Relaxed structures from a DFT study of the aqueous oxidation of the Si-B bond of SiH2(OH)-BH3⁻ (a cluster model of boron-doped silicon) by H2O2; 3 further explicit waters, one-step oxidation

They can include metastable forms and fragments. Learned potentials proposed many of the starting structures.

The reactants' complex (1 B, 14 H, 6 O and 1 Si atoms, charge -1, singlet), relaxed in B3LYP-D4 in a continuum of water:
22
pbc="F F F"
O 0.522 -1.249 -0.976
Si 2.122 -0.959 -0.449
B 2.416 0.731 0.566
O -2.531 0.091 1.135
O -3.21 0.095 -0.139
O -1.137 -2.162 0.942
O -1.041 0.952 -1.584
O -0.561 2.099 0.819
H 0.025 -0.455 -1.28
H 2.402 -2.233 0.298
H 2.975 -1.108 -1.683
H 1.675 0.755 1.56
H 3.595 0.748 0.941
H 2.194 1.704 -0.162
H -2.043 -0.787 1.119
H 0.313 1.7 1.006
H -1.657 -2.9 0.589
H -0.518 -1.9 0.209
H -0.771 1.563 -0.851
H -2.506 0.415 -0.762
H -1.215 1.423 1.101
H -1.05 1.477 -2.398

The products' complex (1 B, 14 H, 6 O and 1 Si atoms, charge -1, singlet), relaxed in B3LYP-D4 in a continuum of water:
22
pbc="F F F"
O -0.64 -1.657 1.597
Si 0.85 -0.949 1.611
B 1.69 -1.468 -1.01
O 0.48 1.821 -0.767
O 1.384 -0.513 0.135
O -1.154 -0.037 -2.11
O -2.491 -0.129 0.351
O -1.459 2.356 1.1
H -1.371 -1.131 1.168
H 0.816 0.296 2.42
H 1.74 -1.958 2.236
H 2.339 -0.862 -1.873
H 2.335 -2.446 -0.597
H 0.634 -1.9 -1.521
H 1.188 2.408 -1.07
H 0.923 0.993 -0.426
H -0.645 0.755 -1.831
H -0.508 -0.763 -1.979
H -2.12 -0.147 -0.562
H -2.233 0.763 0.683
H -0.705 2.267 0.468
H -1.054 2.302 1.978
